Relaxed surfaces of Zn2Ni11O13 (Immm)

Miller indices refer to the conventional cell with roughly a = 3.0 Å, b = 4.2 Å, c = 39.0 Å. A slab's termination, or an adsorbate's site, needn't be the most stable one. Unless it was free, the lattice is the bulk crystal's, which may come from another functional.

A (011) slab (44 Ni, 52 O and 8 Zn atoms), relaxed in r2SCAN+U with the first 31 atoms held:
104
Lattice="5.9331 0 0 1.4822 19.4157 0 0 0 22.3176" pbc="T T F"
Zn 1.479 13.589 5.842
O 2.929 14.786 5.92
O 5.962 14.785 5.924
Ni 4.443 16.079 6.072
Ni 1.476 16.197 6.128
O 2.977 17.587 6.261
O 5.912 17.588 6.261
Ni 1.475 19.021 6.429
Ni 4.442 19.011 6.428
O 1.477 1.054 6.568
O 4.447 1.055 6.568
Ni 2.96 2.498 6.738
Ni 5.927 2.501 6.738
O 1.482 3.967 6.858
O 4.447 3.968 6.858
Zn 2.969 5.44 7.032
Zn 5.935 5.44 7.032
O 1.491 6.929 7.178
O 4.458 6.932 7.18
Ni 2.975 8.377 7.378
Ni 5.948 8.377 7.378
O 1.492 9.846 7.512
O 4.458 9.84 7.513
O 1.49 12.709 7.62
Ni 3.006 11.282 7.695
Ni 5.912 11.282 7.695
O 4.456 12.753 7.859
Ni 3.03 14.31 7.918
Ni 5.875 14.311 7.924
O 1.486 15.77 8.171
O 4.452 15.796 8.151
Ni 2.971 17.279 8.301
Ni 5.932 17.278 8.3
O 1.486 18.748 8.475
O 4.453 18.752 8.48
Ni 1.486 0.803 8.623
Ni 4.453 0.803 8.623
O 2.97 2.273 8.782
O 5.937 2.273 8.782
Ni 1.486 3.738 8.938
Ni 4.453 3.738 8.938
O 2.971 5.209 9.124
O 5.936 5.209 9.124
Ni 1.488 6.683 9.259
Ni 4.454 6.685 9.259
O 2.969 8.161 9.42
O 5.937 8.16 9.42
Ni 1.488 9.628 9.592
Ni 4.455 9.629 9.605
O 2.962 11.113 9.777
O 5.945 11.113 9.778
Zn 1.488 12.603 9.937
Zn 4.454 12.59 9.891
O 2.978 14.083 10.041
O 5.928 14.082 10.042
Ni 1.487 15.569 10.206
Ni 4.454 15.572 10.219
O 2.97 17.038 10.377
O 5.934 17.037 10.377
Ni 1.487 18.506 10.547
Ni 4.454 18.508 10.548
O 1.486 0.552 10.703
O 4.454 0.552 10.703
Ni 2.971 2.014 10.87
Ni 5.937 2.014 10.87
O 1.487 3.459 11.017
O 4.453 3.46 11.017
Zn 2.971 4.964 11.203
Zn 5.938 4.964 11.203
O 1.489 6.472 11.332
O 4.455 6.477 11.339
Ni 2.969 7.927 11.516
Ni 5.941 7.926 11.515
O 1.488 9.405 11.67
O 4.455 9.428 11.652
Ni 2.91 10.894 11.908
Ni 6 10.894 11.913
O 1.491 12.463 11.984
Ni 2.951 13.927 12.111
Ni 5.97 13.928 12.111
O 4.458 12.501 12.224
O 1.493 15.371 12.276
O 4.46 15.367 12.287
Ni 2.982 16.835 12.42
Ni 5.945 16.835 12.42
O 1.494 18.28 12.609
O 4.461 18.282 12.611
Ni 1.497 0.33 12.75
Ni 4.464 0.33 12.75
O 2.976 1.78 12.938
O 5.944 1.78 12.939
Ni 1.493 3.243 13.071
Ni 4.459 3.241 13.071
O 2.973 4.696 13.265
O 5.937 4.697 13.265
Ni 1.485 6.171 13.386
Ni 4.452 6.161 13.386
O 2.951 7.592 13.561
O 5.95 7.592 13.56
Ni 4.448 8.989 13.693
Ni 1.481 9.108 13.75
O 3.001 10.399 13.902
O 5.896 10.398 13.906
Zn 4.449 11.602 13.986

A (011) slab with H2O added as an adsorbate (2 H, 44 Ni, 53 O and 8 Zn atoms), relaxed in r2SCAN+U with the first 31 atoms held:
107
Lattice="5.9331 0 0 1.4822 19.4157 0 0 0 22.3176" pbc="T T F"
Zn 1.479 13.589 5.842
O 2.929 14.786 5.92
O 5.962 14.785 5.924
Ni 4.443 16.079 6.072
Ni 1.476 16.197 6.128
O 2.977 17.587 6.261
O 5.912 17.588 6.261
Ni 1.475 19.021 6.429
Ni 4.442 19.011 6.428
O 1.477 1.054 6.568
O 4.447 1.055 6.568
Ni 2.96 2.498 6.738
Ni 5.927 2.501 6.738
O 1.482 3.967 6.858
O 4.447 3.968 6.858
Zn 2.969 5.44 7.032
Zn 5.935 5.44 7.032
O 1.491 6.929 7.178
O 4.458 6.932 7.18
Ni 2.975 8.377 7.378
Ni 5.948 8.377 7.378
O 1.492 9.846 7.512
O 4.458 9.84 7.513
O 1.49 12.709 7.62
Ni 3.006 11.282 7.695
Ni 5.912 11.282 7.695
O 4.456 12.753 7.859
Ni 3.03 14.31 7.918
Ni 5.875 14.311 7.924
O 1.486 15.77 8.171
O 4.452 15.796 8.151
Ni 2.973 17.274 8.304
Ni 5.935 17.271 8.304
O 1.487 18.751 8.476
O 4.455 18.754 8.481
Ni 1.487 0.799 8.624
Ni 4.453 0.8 8.623
O 2.969 2.277 8.784
O 5.936 2.277 8.785
Ni 1.483 3.737 8.938
Ni 4.45 3.737 8.938
O 2.964 5.212 9.129
O 5.931 5.213 9.13
Ni 1.481 6.685 9.259
Ni 4.445 6.685 9.258
O 2.964 8.156 9.425
O 5.925 8.157 9.427
Ni 1.48 9.629 9.579
Ni 4.449 9.636 9.598
O 2.949 11.085 9.755
O 5.958 11.09 9.752
Zn 1.507 12.625 9.938
Zn 4.45 12.614 9.896
O 2.974 14.091 10.049
O 5.954 14.096 10.024
Ni 1.51 15.558 10.222
Ni 4.454 15.56 10.225
O 2.98 17.043 10.382
O 5.944 17.038 10.38
Ni 1.491 18.501 10.549
Ni 4.461 18.502 10.551
O 1.488 0.558 10.706
O 4.456 0.558 10.706
Ni 2.969 2.013 10.872
Ni 5.936 2.013 10.872
O 1.483 3.468 11.024
O 4.448 3.468 11.024
Zn 2.959 4.963 11.2
Zn 5.927 4.964 11.201
O 1.47 6.487 11.348
O 4.435 6.484 11.35
Ni 2.95 7.937 11.512
Ni 5.912 7.931 11.503
O 1.469 9.413 11.682
O 4.414 9.426 11.69
Ni 2.92 10.933 11.843
Ni 5.972 10.903 11.867
O 1.485 12.436 11.984
O 4.499 12.388 11.995
Ni 5.994 13.926 12.074
Ni 3.005 13.878 12.302
O 1.514 15.367 12.302
O 4.503 15.364 12.284
Ni 2.999 16.818 12.418
Ni 5.965 16.822 12.425
O 1.505 18.284 12.613
O 4.468 18.284 12.615
Ni 1.501 0.324 12.751
Ni 4.468 0.325 12.75
O 2.975 1.79 12.944
O 5.941 1.79 12.943
Ni 1.485 3.243 13.073
Ni 4.452 3.242 13.073
O 2.957 4.719 13.272
O 5.923 4.716 13.271
Ni 1.466 6.175 13.386
Ni 4.426 6.171 13.384
O 2.927 7.65 13.583
O 5.907 7.613 13.568
Ni 4.427 9.028 13.715
Ni 1.394 9.073 13.697
O 5.81 10.444 13.933
O 2.869 10.491 13.897
Zn 4.649 11.902 14.003
O 3.426 13.289 14.332
H 2.419 11.182 14.406
H 3.703 14.03 14.874

A (011) slab with H2O added as an adsorbate (2 H, 44 Ni, 53 O and 8 Zn atoms), relaxed in r2SCAN+U with the first 31 atoms held:
107
Lattice="5.9331 0 0 1.4822 19.4157 0 0 0 22.3176" pbc="T T F"
Zn 1.479 13.589 5.842
O 2.929 14.786 5.92
O 5.962 14.785 5.924
Ni 4.443 16.079 6.072
Ni 1.476 16.197 6.128
O 2.977 17.587 6.261
O 5.912 17.588 6.261
Ni 1.475 19.021 6.429
Ni 4.442 19.011 6.428
O 1.477 1.054 6.568
O 4.447 1.055 6.568
Ni 2.96 2.498 6.738
Ni 5.927 2.501 6.738
O 1.482 3.967 6.858
O 4.447 3.968 6.858
Zn 2.969 5.44 7.032
Zn 5.935 5.44 7.032
O 1.491 6.929 7.178
O 4.458 6.932 7.18
Ni 2.975 8.377 7.378
Ni 5.948 8.377 7.378
O 1.492 9.846 7.512
O 4.458 9.84 7.513
O 1.49 12.709 7.62
Ni 3.006 11.282 7.695
Ni 5.912 11.282 7.695
O 4.456 12.753 7.859
Ni 3.03 14.31 7.918
Ni 5.875 14.311 7.924
O 1.486 15.77 8.171
O 4.452 15.796 8.151
Ni 2.972 17.276 8.304
Ni 5.932 17.276 8.302
O 1.486 18.741 8.483
O 4.452 18.747 8.486
Ni 1.486 0.804 8.626
Ni 4.452 0.803 8.626
O 2.97 2.269 8.785
O 5.937 2.269 8.785
Ni 1.486 3.741 8.942
Ni 4.453 3.741 8.942
O 2.971 5.205 9.127
O 5.937 5.205 9.127
Ni 1.488 6.684 9.261
Ni 4.455 6.686 9.262
O 2.97 8.154 9.418
O 5.938 8.154 9.418
Ni 1.489 9.622 9.589
Ni 4.456 9.623 9.595
O 2.951 11.102 9.75
O 5.956 11.102 9.751
Zn 1.487 12.589 9.888
Zn 4.452 12.57 9.899
O 2.974 14.113 10.027
O 5.931 14.112 10.03
Ni 1.487 15.571 10.208
Ni 4.455 15.563 10.217
O 2.983 17.023 10.401
O 5.919 17.024 10.398
Ni 1.487 18.504 10.554
Ni 4.452 18.508 10.559
O 1.485 0.548 10.71
O 4.454 0.547 10.71
Ni 2.971 2.022 10.875
Ni 5.937 2.021 10.876
O 1.487 3.461 11.023
O 4.454 3.461 11.022
Zn 2.972 4.981 11.212
Zn 5.939 4.981 11.212
O 1.491 6.48 11.338
O 4.457 6.483 11.344
Ni 2.972 7.942 11.522
Ni 5.944 7.941 11.522
O 4.458 9.424 11.632
O 1.493 9.416 11.669
Ni 2.935 10.902 11.888
Ni 5.982 10.896 11.889
O 1.486 12.464 11.933
O 4.448 12.463 12.035
Ni 2.919 13.886 12.064
Ni 5.984 13.88 12.066
O 1.486 15.364 12.291
Ni 2.969 16.831 12.443
Ni 5.953 16.836 12.435
O 4.455 15.313 12.458
O 1.493 18.278 12.616
O 4.46 18.271 12.628
Ni 1.499 0.343 12.756
Ni 4.463 0.343 12.756
O 2.976 1.787 12.944
O 5.944 1.787 12.945
Ni 1.493 3.268 13.077
Ni 4.46 3.266 13.076
O 2.975 4.718 13.273
O 5.938 4.718 13.273
Ni 1.487 6.218 13.396
Ni 4.454 6.207 13.395
O 2.955 7.638 13.567
O 5.953 7.636 13.567
Ni 4.452 9.065 13.69
Ni 1.49 9.198 13.744
H 4.508 14.505 13.786
O 3.043 10.492 13.876
O 5.874 10.476 13.877
Zn 4.47 11.782 14.025
O 4.528 13.779 14.536
H 5.005 14.12 15.299

A (011) slab with H2O added as an adsorbate (2 H, 44 Ni, 53 O and 8 Zn atoms), relaxed in r2SCAN+U with the first 31 atoms held:
107
Lattice="5.9331 0 0 1.4822 19.4157 0 0 0 22.3176" pbc="T T F"
Zn 1.479 13.589 5.842
O 2.929 14.786 5.92
O 5.962 14.785 5.924
Ni 4.443 16.079 6.072
Ni 1.476 16.197 6.128
O 2.977 17.587 6.261
O 5.912 17.588 6.261
Ni 1.475 19.021 6.429
Ni 4.442 19.011 6.428
O 1.477 1.054 6.568
O 4.447 1.055 6.568
Ni 2.96 2.498 6.738
Ni 5.927 2.501 6.738
O 1.482 3.967 6.858
O 4.447 3.968 6.858
Zn 2.969 5.44 7.032
Zn 5.935 5.44 7.032
O 1.491 6.929 7.178
O 4.458 6.932 7.18
Ni 2.975 8.377 7.378
Ni 5.948 8.377 7.378
O 1.492 9.846 7.512
O 4.458 9.84 7.513
O 1.49 12.709 7.62
Ni 3.006 11.282 7.695
Ni 5.912 11.282 7.695
O 4.456 12.753 7.859
Ni 3.03 14.31 7.918
Ni 5.875 14.311 7.924
O 1.486 15.77 8.171
O 4.452 15.796 8.151
Ni 2.968 17.271 8.305
Ni 5.931 17.273 8.303
O 1.483 18.751 8.477
O 4.451 18.755 8.481
Ni 1.485 0.799 8.624
Ni 4.451 0.799 8.624
O 2.971 2.277 8.785
O 5.938 2.277 8.785
Ni 1.489 3.736 8.938
Ni 4.455 3.736 8.938
O 2.975 5.211 9.129
O 5.942 5.21 9.128
Ni 1.494 6.684 9.258
Ni 4.462 6.684 9.258
O 2.982 8.154 9.425
O 5.942 8.154 9.423
Ni 1.495 9.628 9.578
Ni 4.459 9.636 9.596
O 2.949 11.085 9.748
O 5.959 11.082 9.752
Zn 1.471 12.63 9.93
Zn 4.458 12.616 9.898
O 2.952 14.099 10.021
O 5.936 14.094 10.042
Ni 1.465 15.561 10.22
Ni 4.453 15.56 10.227
O 2.962 17.041 10.38
O 5.923 17.043 10.382
Ni 1.481 18.501 10.55
Ni 4.446 18.502 10.552
O 1.483 0.558 10.707
O 4.451 0.558 10.707
Ni 2.971 2.013 10.873
Ni 5.937 2.013 10.874
O 1.49 3.468 11.025
O 4.457 3.468 11.025
Zn 2.98 4.962 11.201
Zn 5.947 4.962 11.2
O 1.506 6.484 11.347
O 4.473 6.484 11.35
Ni 2.996 7.931 11.501
Ni 5.959 7.935 11.509
O 1.512 9.41 11.68
O 4.501 9.426 11.689
Ni 5.995 10.933 11.835
Ni 2.939 10.906 11.858
O 1.493 12.433 11.972
O 4.408 12.388 11.979
Ni 2.92 13.921 12.073
Ni 5.907 13.87 12.302
O 1.474 15.368 12.297
O 4.415 15.361 12.286
Ni 2.96 16.821 12.425
Ni 5.93 16.815 12.421
O 1.482 18.284 12.613
O 4.453 18.282 12.616
Ni 1.493 0.323 12.752
Ni 4.459 0.322 12.752
O 2.976 1.789 12.944
O 5.944 1.79 12.945
Ni 1.499 3.243 13.075
Ni 4.464 3.242 13.075
O 2.983 4.717 13.273
O 5.95 4.719 13.274
Ni 1.501 6.177 13.386
Ni 4.475 6.17 13.385
O 2.99 7.616 13.567
O 5.971 7.652 13.581
Ni 4.465 9.02 13.705
Ni 1.567 9.08 13.696
O 3.1 10.453 13.924
O 6.046 10.527 13.902
Zn 4.301 11.894 14
O 5.469 13.339 14.324
H 6.57 11.196 14.367
H 5.08 14.118 14.732

A (011) slab with H2O added as an adsorbate (2 H, 44 Ni, 53 O and 8 Zn atoms), relaxed in r2SCAN+U with the first 31 atoms held:
107
Lattice="5.9331 0 0 1.4822 19.4157 0 0 0 22.3176" pbc="T T F"
Zn 4.449 11.625 5.842
O 2.998 10.429 5.925
O 5.898 10.428 5.921
Ni 4.447 9.015 6.128
Ni 1.48 9.132 6.071
O 2.951 7.623 6.257
O 5.95 7.623 6.257
Ni 1.485 6.195 6.428
Ni 4.452 6.185 6.428
O 2.973 4.721 6.554
O 5.937 4.721 6.554
Ni 1.492 3.268 6.746
Ni 4.459 3.266 6.746
O 2.976 1.8 6.882
O 5.944 1.8 6.882
Ni 1.497 0.349 7.065
Ni 4.464 0.349 7.065
O 1.494 18.295 7.204
O 4.461 18.298 7.203
Ni 2.983 16.851 7.383
Ni 5.944 16.851 7.383
O 1.493 15.386 7.514
O 4.459 15.379 7.512
O 4.457 12.513 7.618
Ni 2.947 13.943 7.694
Ni 5.973 13.943 7.694
Ni 2.91 10.913 7.922
Ni 5.998 10.913 7.917
O 1.49 12.472 7.86
O 1.487 9.431 8.153
O 4.455 9.457 8.173
Ni 2.972 7.956 8.305
Ni 5.942 7.953 8.304
O 1.491 6.491 8.483
O 4.458 6.496 8.477
Zn 2.971 4.993 8.616
Zn 5.938 4.993 8.616
O 1.484 3.476 8.802
O 4.451 3.477 8.802
Ni 2.966 2.037 8.947
Ni 5.933 2.037 8.947
O 1.481 0.567 9.116
O 4.447 0.568 9.116
Ni 1.478 18.524 9.262
Ni 4.446 18.525 9.263
O 2.957 17.057 9.436
O 5.929 17.057 9.435
Ni 1.481 15.581 9.598
Ni 4.444 15.588 9.578
O 2.99 14.131 9.75
O 5.913 14.134 9.754
Zn 1.484 12.603 9.897
Zn 4.472 12.589 9.929
O 2.988 11.119 10.025
O 5.94 11.125 10.046
Ni 1.49 9.655 10.228
Ni 4.478 9.657 10.225
O 2.98 8.171 10.396
O 5.949 8.168 10.398
Ni 1.496 6.705 10.561
Ni 4.461 6.707 10.559
O 2.972 5.221 10.696
O 5.937 5.22 10.695
Ni 1.482 3.76 10.882
Ni 4.449 3.759 10.882
O 2.962 2.285 11.041
O 5.928 2.285 11.041
Ni 1.474 0.823 11.192
Ni 4.439 0.823 11.191
O 1.468 18.762 11.345
O 4.435 18.761 11.343
Ni 2.942 17.295 11.498
Ni 5.912 17.29 11.507
O 1.44 15.799 11.688
O 4.43 15.815 11.677
Ni 5.877 14.289 11.832
Ni 3 14.317 11.859
O 1.532 12.833 11.986
O 4.45 12.789 11.976
Ni 3.03 11.3 12.073
O 1.538 9.861 12.284
O 4.478 9.857 12.302
Ni 5.973 11.348 12.3
Ni 3.001 8.406 12.435
Ni 5.967 8.412 12.43
O 1.506 6.94 12.646
O 4.477 6.939 12.644
Zn 2.974 5.471 12.786
Zn 5.941 5.471 12.786
O 1.47 3.983 12.967
O 4.436 3.982 12.968
Ni 2.947 2.525 13.082
Ni 5.915 2.526 13.081
O 1.463 1.063 13.255
O 4.43 1.061 13.255
Ni 4.422 19.035 13.38
Ni 7.382 19.042 13.378
O 2.936 17.598 13.556
O 5.891 17.563 13.572
Ni 4.357 16.136 13.69
Ni 1.458 16.193 13.705
O 5.816 14.695 13.897
O 2.831 14.767 13.925
Zn 1.643 13.32 14.002
O 6.393 11.891 14.325
H 5.299 14.015 14.355
H 6.71 11.141 14.832

A (011) slab with NH3 added as an adsorbate (3 H, 1 N, 44 Ni, 52 O and 8 Zn atoms), relaxed in r2SCAN+U with the first 31 atoms held:
108
Lattice="5.9331 0 0 1.4822 19.4157 0 0 0 22.3176" pbc="T T F"
Zn 1.479 13.589 5.842
O 2.929 14.786 5.92
O 5.962 14.785 5.924
Ni 4.443 16.079 6.072
Ni 1.476 16.197 6.128
O 2.977 17.587 6.261
O 5.912 17.588 6.261
Ni 1.475 19.021 6.429
Ni 4.442 19.011 6.428
O 1.477 1.054 6.568
O 4.447 1.055 6.568
Ni 2.96 2.498 6.738
Ni 5.927 2.501 6.738
O 1.482 3.967 6.858
O 4.447 3.968 6.858
Zn 2.969 5.44 7.032
Zn 5.935 5.44 7.032
O 1.491 6.929 7.178
O 4.458 6.932 7.18
Ni 2.975 8.377 7.378
Ni 5.948 8.377 7.378
O 1.492 9.846 7.512
O 4.458 9.84 7.513
O 1.49 12.709 7.62
Ni 3.006 11.282 7.695
Ni 5.912 11.282 7.695
O 4.456 12.753 7.859
Ni 3.03 14.31 7.918
Ni 5.875 14.311 7.924
O 1.486 15.77 8.171
O 4.452 15.796 8.151
Ni 2.971 17.277 8.305
Ni 5.935 17.277 8.304
O 1.486 18.735 8.487
O 4.453 18.741 8.489
Ni 1.487 0.805 8.627
Ni 4.452 0.805 8.627
O 2.97 2.266 8.784
O 5.937 2.265 8.784
Ni 1.486 3.743 8.943
Ni 4.453 3.743 8.943
O 2.97 5.203 9.126
O 5.936 5.203 9.126
Ni 1.487 6.686 9.262
Ni 4.454 6.688 9.263
O 2.968 8.152 9.416
O 5.937 8.152 9.416
Ni 1.488 9.621 9.593
Ni 4.455 9.622 9.594
O 2.946 11.1 9.741
O 5.961 11.101 9.741
Zn 1.489 12.576 9.89
Zn 4.455 12.558 9.9
O 2.976 14.131 10.04
O 5.933 14.131 10.039
Ni 1.49 15.567 10.22
Ni 4.458 15.561 10.174
O 2.995 17.012 10.418
O 5.912 17.012 10.417
Ni 1.488 18.507 10.554
Ni 4.454 18.507 10.566
O 1.485 0.544 10.71
O 4.456 0.544 10.711
Ni 2.971 2.026 10.875
Ni 5.937 2.026 10.876
O 1.487 3.46 11.022
O 4.453 3.46 11.021
Zn 2.97 4.989 11.214
Zn 5.937 4.989 11.214
O 1.488 6.48 11.337
O 4.454 6.482 11.342
Ni 2.967 7.947 11.526
Ni 5.943 7.946 11.525
O 4.455 9.419 11.623
O 1.488 9.422 11.67
Ni 2.951 10.899 11.898
Ni 5.961 10.9 11.902
O 1.49 12.458 11.929
O 4.457 12.466 11.975
Ni 2.923 13.844 12.078
Ni 5.993 13.847 12.074
O 1.493 15.36 12.31
Ni 2.95 16.855 12.462
Ni 5.976 16.855 12.46
O 4.46 15.333 12.577
O 1.494 18.289 12.616
O 4.461 18.272 12.635
Ni 1.501 0.359 12.758
Ni 4.46 0.359 12.759
O 2.976 1.791 12.943
O 5.943 1.79 12.944
Ni 1.491 3.28 13.078
Ni 4.459 3.278 13.077
O 2.973 4.72 13.272
O 5.936 4.72 13.272
Ni 1.483 6.23 13.4
Ni 4.45 6.219 13.398
H 4.448 14.828 13.505
O 2.951 7.638 13.567
O 5.947 7.639 13.566
Ni 4.446 9.077 13.692
Ni 1.478 9.225 13.748
O 3.046 10.491 13.865
O 5.847 10.491 13.869
Zn 4.445 11.825 14.164
N 4.43 13.706 14.699
H 3.628 13.898 15.295
H 5.23 13.91 15.293

A (011) slab with NH3 added as an adsorbate (3 H, 1 N, 44 Ni, 52 O and 8 Zn atoms), relaxed in r2SCAN+U with the first 31 atoms held:
108
Lattice="5.9331 0 0 1.4822 19.4157 0 0 0 22.3176" pbc="T T F"
Zn 4.449 11.625 5.842
O 2.998 10.429 5.925
O 5.898 10.428 5.921
Ni 4.447 9.015 6.128
Ni 1.48 9.132 6.071
O 2.951 7.623 6.257
O 5.95 7.623 6.257
Ni 1.485 6.195 6.428
Ni 4.452 6.185 6.428
O 2.973 4.721 6.554
O 5.937 4.721 6.554
Ni 1.492 3.268 6.746
Ni 4.459 3.266 6.746
O 2.976 1.8 6.882
O 5.944 1.8 6.882
Ni 1.497 0.349 7.065
Ni 4.464 0.349 7.065
O 1.494 18.295 7.204
O 4.461 18.298 7.203
Ni 2.983 16.851 7.383
Ni 5.944 16.851 7.383
O 1.493 15.386 7.514
O 4.459 15.379 7.512
O 4.457 12.513 7.618
Ni 2.947 13.943 7.694
Ni 5.973 13.943 7.694
Ni 2.91 10.913 7.922
Ni 5.998 10.913 7.917
O 1.49 12.472 7.86
O 1.487 9.431 8.153
O 4.455 9.457 8.173
Ni 5.942 7.95 8.303
Ni 2.968 7.951 8.302
O 1.489 6.496 8.485
O 4.455 6.503 8.481
Zn 2.97 4.984 8.617
Zn 5.938 4.984 8.617
O 1.487 3.483 8.802
O 4.453 3.484 8.802
Ni 2.97 2.033 8.949
Ni 5.937 2.033 8.949
O 1.486 0.573 9.113
O 4.454 0.573 9.113
Ni 1.487 18.522 9.267
Ni 4.454 18.524 9.266
O 2.97 17.057 9.43
O 5.935 17.057 9.43
Ni 1.488 15.591 9.6
Ni 4.454 15.592 9.592
O 2.987 14.112 9.761
O 5.92 14.111 9.76
Zn 1.488 12.646 9.902
Zn 4.455 12.629 9.906
O 2.967 11.114 10.029
O 5.94 11.114 10.029
Ni 4.455 9.647 10.209
Ni 1.488 9.651 10.226
O 2.962 8.183 10.405
O 5.943 8.182 10.405
Ni 1.488 6.702 10.563
Ni 4.454 6.704 10.56
O 2.971 5.232 10.697
O 5.936 5.231 10.697
Ni 1.486 3.755 10.884
Ni 4.452 3.755 10.884
O 2.97 2.295 11.04
O 5.937 2.295 11.039
Ni 1.486 0.817 11.196
Ni 4.452 0.817 11.196
O 1.485 18.768 11.338
O 4.452 18.771 11.333
Ni 2.972 17.29 11.516
Ni 5.932 17.289 11.517
O 1.486 15.804 11.637
O 4.453 15.81 11.669
Ni 3.012 14.322 11.904
Ni 5.896 14.321 11.899
O 4.456 12.751 11.959
Ni 3.009 11.326 12.065
Ni 5.909 11.327 12.068
O 1.489 12.757 12.087
O 4.458 9.862 12.303
Ni 2.981 8.396 12.437
Ni 5.944 8.397 12.437
O 1.491 9.893 12.373
O 4.46 6.948 12.646
O 1.493 6.95 12.653
Zn 2.969 5.451 12.787
Zn 5.936 5.45 12.787
O 1.48 3.991 12.97
O 4.446 3.991 12.971
Ni 2.959 2.508 13.084
Ni 5.925 2.51 13.084
O 1.476 1.07 13.253
O 4.446 1.07 13.253
Ni 1.474 19.02 13.384
Ni 4.441 19.01 13.385
O 2.976 17.595 13.555
O 5.911 17.594 13.556
Ni 4.444 16.048 13.738
Ni 1.477 16.178 13.685
O 2.903 14.767 13.888
O 5.991 14.762 13.886
Zn 1.481 13.487 14.069
H 1.512 10.921 14.269
N 1.558 11.654 14.993
H 2.428 11.527 15.499
H 6.735 11.489 15.649

A (011) slab (44 Ni, 52 O and 8 Zn atoms), relaxed in RPBE with the first 63 atoms held:
104
Lattice="6.0314 0 0 1.5056 19.7249 0 0 0 22.4479" pbc="T T F"
Zn 4.511 13.793 5.842
O 3.044 15.057 5.967
O 5.979 15.059 5.954
Ni 1.493 16.346 6.086
Ni 4.509 16.456 6.154
O 2.984 17.866 6.309
O 6.04 17.865 6.31
Ni 1.492 19.311 6.444
Ni 4.507 19.322 6.446
O 1.501 1.057 6.616
O 4.51 1.056 6.617
Ni 3.003 2.522 6.752
Ni 6.018 2.52 6.753
O 1.499 4.013 6.893
O 4.517 4.007 6.894
Zn 3.021 5.522 7.041
Zn 6.038 5.522 7.041
O 4.545 7.04 7.221
O 1.53 7.051 7.226
Ni 3.045 8.517 7.403
Ni 6.053 8.517 7.403
O 1.528 9.997 7.575
O 4.543 9.981 7.573
O 4.544 12.863 7.628
Ni 6.09 11.45 7.722
Ni 3.002 11.453 7.722
O 1.521 12.966 7.895
Ni 6.1 14.544 7.948
Ni 2.951 14.548 7.962
O 4.527 16.036 8.232
O 1.509 16.061 8.205
Ni 3.02 17.548 8.346
Ni 6.036 17.548 8.346
O 1.512 19.035 8.507
O 4.528 19.035 8.507
Ni 1.515 0.797 8.669
Ni 4.53 0.797 8.669
O 3.023 2.286 8.83
O 6.038 2.286 8.83
Ni 1.515 3.776 8.992
Ni 4.53 3.776 8.992
O 3.023 5.296 9.157
O 6.038 5.296 9.157
Ni 1.515 6.817 9.322
Ni 4.53 6.817 9.322
O 3.023 8.303 9.484
O 6.038 8.303 9.484
Ni 1.515 9.791 9.645
Ni 4.53 9.791 9.645
O 3.023 11.264 9.805
O 6.038 11.264 9.805
Zn 1.515 12.818 9.974
Zn 4.53 12.818 9.974
O 3.023 14.367 10.142
O 6.038 14.367 10.142
Ni 1.515 15.841 10.302
Ni 4.53 15.841 10.302
O 3.023 17.324 10.463
O 6.038 17.324 10.463
Ni 1.515 18.805 10.624
Ni 4.53 18.805 10.624
O 1.517 0.562 10.785
O 4.533 0.562 10.785
Ni 3.027 2.034 10.955
Ni 6.043 2.034 10.955
O 1.517 3.489 11.069
O 4.533 3.489 11.07
Zn 3.025 5.046 11.278
Zn 6.04 5.046 11.278
O 1.516 6.623 11.403
O 4.532 6.616 11.395
Ni 3.026 8.068 11.602
Ni 6.036 8.07 11.605
O 1.513 9.589 11.716
O 4.527 9.558 11.744
Ni 3.089 11.076 12.001
Ni 5.966 11.073 11.987
O 4.538 12.662 12.053
Ni 3.076 14.183 12.23
Ni 6.02 14.179 12.229
O 1.53 12.77 12.33
O 4.546 15.637 12.373
O 1.53 15.655 12.377
Ni 3.041 17.124 12.538
Ni 6.066 17.124 12.538
O 1.534 18.596 12.688
O 4.549 18.587 12.685
Ni 1.541 0.345 12.863
Ni 4.557 0.345 12.864
O 3.043 1.817 13.025
O 6.056 1.818 13.024
Ni 1.53 3.296 13.173
Ni 4.545 3.298 13.174
O 3.022 4.783 13.344
O 6.046 4.782 13.344
Ni 1.51 6.269 13.489
Ni 4.525 6.28 13.488
O 3.032 7.726 13.643
O 6.007 7.727 13.645
Ni 1.498 9.142 13.79
Ni 4.513 9.254 13.862
O 2.965 10.542 13.992
O 6.065 10.545 13.979
Zn 1.499 11.81 14.097
